Relaxed structures: Pa-3 CuS2(110) on P42/mnm SnO2(100)

1 cell of CuS2(110) on 3 of SnO2(100), with [001] along [01-1]; the film is strained by +1.0% and −3.6% in the plane and +1.4% along its normal. The learned potential PET-MAD placed the film on the substrate, for up to three pairs of terminations. DFT then relaxed up to 6 Å on each side of the interface, with the rest of the substrate held and the rest of the film rigid, and the same atoms of each slab alone.

The strained slab of Pa-3 CuS2(110) alone (12 Cu and 24 S atoms), relaxed in r2SCAN+rVV10:
36
Lattice="3.2048 4.7519 0 -6.4097 4.7519 0 0 0 25.6" pbc="T T F"
S 0.467 6.029 6.776
S -3.055 6.828 7.632
S -3.559 8.795 7.682
Cu -1.76 2.985 7.898
Cu -4.864 5.392 8.058
S -0.361 4.936 8.284
S -3.641 3.698 8.908
Cu 1.51 4.266 9.682
Cu -1.734 6.532 9.653
S -1.111 1.868 9.812
S 0.895 1.931 9.801
S -2.964 4.692 10.551
S -2.958 8.28 10.921
S 0.242 4.474 11.734
S -0.473 6.375 11.731
Cu -1.72 3.046 11.799
Cu -4.888 5.441 11.793
S -3.635 7.335 12.586
S -0.439 1.405 13.007
S -2.299 4.218 13.818
S -4.303 4.271 13.813
Cu 1.492 4.259 13.806
Cu -1.692 6.618 13.778
S 0.222 2.358 14.666
S 0.217 5.926 15.016
S -2.958 6.854 15.764
S -3.565 8.791 15.785
Cu -1.787 3.01 15.929
Cu -4.874 5.464 15.906
S -0.514 4.929 16.649
S -3.68 3.83 17.32
Cu 1.441 4.267 17.511
Cu -1.736 6.551 17.654
S -1.094 1.763 17.936
S 0.907 2.008 17.91
S -2.914 4.971 18.825
